Relaxed structures: P42/mnm SnO2(100) on C2/m Na5NpO6(010)

2 cells of SnO2(100) on 1 of Na5NpO6(010), with [011] along [001]; the film is strained by +1.9% and −1.9% in the plane and +0.2% along its normal. The learned potential PET-MAD placed the film on the substrate, for up to three pairs of terminations. DFT then relaxed up to 6 Å on each side of the interface, with the rest of the substrate held and the rest of the film rigid, and the same atoms of each slab alone.

The interface (25 Na, 5 Np, 62 O and 16 Sn atoms), relaxed in r2SCAN+rVV10:
108
Lattice="5.6541 0 0 -1.9717 5.3818 0 0 0 56" pbc="T T F"
Na 4.665 2.691 6.736
Na 0.852 5.38 6.748
O 1.035 1.51 6.886
O 2.653 3.867 6.883
Na 5.646 0.007 8.277
O 3.519 1.516 8.279
Np 1.845 2.69 8.284
O 0.17 3.862 8.275
O 1.008 1.505 9.724
O 2.681 3.875 9.722
Na 0.852 5.379 9.926
Na -0.984 2.692 10.036
Na 0 0 11.443
Na 1.841 2.691 11.551
O 3.663 1.184 11.759
O 0.019 4.198 11.759
Np 2.827 0 13.197
O 1.192 1.147 13.197
Na -0.986 2.691 13.197
O 2.49 4.235 13.197
O 3.663 1.184 14.634
O 0.019 4.198 14.634
Na 1.841 2.691 14.843
Na 0 0 14.95
Na -0.986 2.691 16.374
Na 2.827 0 16.482
O 1.005 1.507 16.69
O 2.677 3.875 16.69
Na 0 0 18.128
O 3.476 1.544 18.128
Np 1.841 2.691 18.128
O 0.206 3.838 18.128
O 1.005 1.507 19.565
O 2.677 3.875 19.565
Na 2.827 0 19.773
Na -0.986 2.691 19.881
Na 0 0 21.304
Na 1.841 2.691 21.412
O 3.663 1.184 21.621
O 0.019 4.198 21.621
Np 2.827 0 23.058
O 1.192 1.147 23.058
Na -0.986 2.691 23.058
O 2.49 4.235 23.058
O 3.663 1.184 24.496
O 0.019 4.198 24.496
Na 1.841 2.691 24.704
Na 5.652 0.005 24.858
Na -0.976 2.718 26.2
Na 0.835 5.376 26.327
O 0.99 1.498 26.598
O 2.692 3.905 26.595
O 3.475 1.556 27.894
O 0.264 3.806 27.916
Np 1.869 2.685 28.011
Na 5.478 0.135 28.178
O 1.14 1.434 29.494
Na -0.998 2.739 29.518
O 2.779 3.82 29.492
Na 0.787 5.375 29.523
O 4.457 0.844 30.776
O 0.52 3.622 30.938
Sn 0.497 1.667 31.608
Sn 2.331 4.343 31.605
O 2.325 2.371 32.359
O -1.509 5.076 32.379
O -0.56 2.393 33.188
O 1.296 5.108 33.184
Sn 3.361 1.629 33.991
Sn -0.443 4.314 33.968
O 1.648 0.833 34.85
O 3.493 3.529 34.85
O 4.487 0.828 35.484
O 0.68 3.515 35.469
Sn 0.52 1.64 36.357
Sn 2.361 4.331 36.357
O 2.159 2.489 37.306
O -1.654 5.179 37.306
O -0.668 2.489 37.789
O 1.173 5.18 37.789
Sn 3.347 1.64 38.737
Sn -0.466 4.33 38.737
O 1.706 0.794 39.684
O 3.547 3.485 39.684
O 4.532 0.793 40.171
O 0.72 3.484 40.171
Sn 0.52 1.64 41.118
Sn 2.361 4.331 41.118
O 2.159 2.489 42.066
O -1.654 5.179 42.066
O -0.668 2.489 42.55
O 1.173 5.18 42.55
Sn 3.347 1.64 43.498
Sn -0.466 4.33 43.498
O 1.688 0.811 44.414
O 3.529 3.502 44.414
O 4.511 0.814 44.96
O 0.698 3.505 44.96
Sn 0.527 1.637 45.873
Sn 2.368 4.328 45.873
O 2.224 2.444 46.759
O -1.589 5.135 46.759
O -0.545 2.401 47.418
O 1.297 5.092 47.418
Sn 3.301 1.68 48.288
Sn -0.511 4.371 48.288
O 1.895 0.672 49.31
O 3.736 3.363 49.31

The slab of C2/m Na5NpO6(010) alone (25 Na, 5 Np and 30 O atoms), relaxed in r2SCAN+rVV10:
60
Lattice="5.6541 0 0 -1.9717 5.3818 0 0 0 35.84" pbc="T T F"
Na 4.665 2.691 6.529
Na 0.852 5.38 6.54
O 1.035 1.51 6.678
O 2.653 3.867 6.675
Na 5.646 0.007 8.07
O 3.519 1.516 8.072
Np 1.845 2.69 8.077
O 0.17 3.862 8.067
O 1.008 1.505 9.516
O 2.681 3.875 9.514
Na 0.852 5.379 9.718
Na -0.984 2.692 9.828
Na 0 0 11.236
Na 1.841 2.691 11.343
O 3.663 1.184 11.552
O 0.019 4.198 11.552
Np 2.827 0 12.989
O 1.192 1.147 12.989
Na -0.986 2.691 12.989
O 2.49 4.235 12.989
O 3.663 1.184 14.427
O 0.019 4.198 14.427
Na 1.841 2.691 14.635
Na 0 0 14.743
Na -0.986 2.691 16.166
Na 2.827 0 16.274
O 1.005 1.507 16.482
O 2.677 3.875 16.482
Na 0 0 17.92
O 3.476 1.544 17.92
Np 1.841 2.691 17.92
O 0.206 3.838 17.92
O 1.005 1.507 19.357
O 2.677 3.875 19.357
Na 2.827 0 19.566
Na -0.986 2.691 19.673
Na 0 0 21.097
Na 1.841 2.691 21.204
O 3.663 1.184 21.413
O 0.019 4.198 21.413
Np 2.827 0 22.85
O 1.192 1.147 22.85
Na -0.986 2.691 22.85
O 2.49 4.235 22.85
O 3.663 1.184 24.288
O 0.019 4.198 24.288
Na 1.841 2.691 24.496
Na 3.682 5.381 24.603
Na -0.985 2.691 26.028
Na 2.827 0.001 26.144
O 1.01 1.519 26.353
O 2.674 3.865 26.352
Na 0.001 0.001 27.8
O 3.514 1.517 27.803
Np 1.842 2.692 27.79
O 0.17 3.867 27.803
O 1.035 1.517 29.19
O 2.648 3.868 29.189
Na 2.827 0.001 29.349
Na -0.985 2.692 29.356

The strained slab of P42/mnm SnO2(100) alone (32 O and 16 Sn atoms), relaxed in r2SCAN+rVV10:
48
Lattice="5.6541 0 0 -1.9717 5.3818 0 0 0 32" pbc="T T F"
O 4.688 0.698 6.629
O 0.876 3.388 6.629
Sn 0.451 1.698 7.645
Sn 2.293 4.389 7.645
O 2.264 2.412 8.51
O -1.549 5.103 8.51
O -0.62 2.456 9.172
O 1.221 5.147 9.172
Sn 3.332 1.653 10.057
Sn -0.481 4.344 10.057
O 1.661 0.83 10.969
O 3.502 3.521 10.969
O 4.492 0.826 11.513
O 0.68 3.517 11.513
Sn 0.499 1.655 12.43
Sn 2.34 4.346 12.43
O 2.139 2.503 13.379
O -1.674 5.194 13.379
O -0.689 2.504 13.862
O 1.152 5.195 13.862
Sn 3.326 1.655 14.81
Sn -0.486 4.346 14.81
O 1.685 0.809 15.757
O 3.526 3.5 15.757
O 4.512 0.808 16.244
O 0.699 3.499 16.244
Sn 0.499 1.655 17.191
Sn 2.34 4.346 17.191
O 2.139 2.503 18.139
O -1.674 5.194 18.139
O -0.689 2.504 18.622
O 1.152 5.195 18.622
Sn 3.326 1.655 19.57
Sn -0.486 4.346 19.57
O 1.667 0.826 20.487
O 3.508 3.517 20.487
O 4.49 0.829 21.033
O 0.677 3.52 21.033
Sn 0.506 1.652 21.946
Sn 2.347 4.343 21.946
O 2.204 2.459 22.832
O -1.609 5.15 22.832
O -0.565 2.416 23.491
O 1.276 5.107 23.491
Sn 3.281 1.695 24.361
Sn -0.532 4.386 24.361
O 1.874 0.687 25.383
O 3.716 3.378 25.383
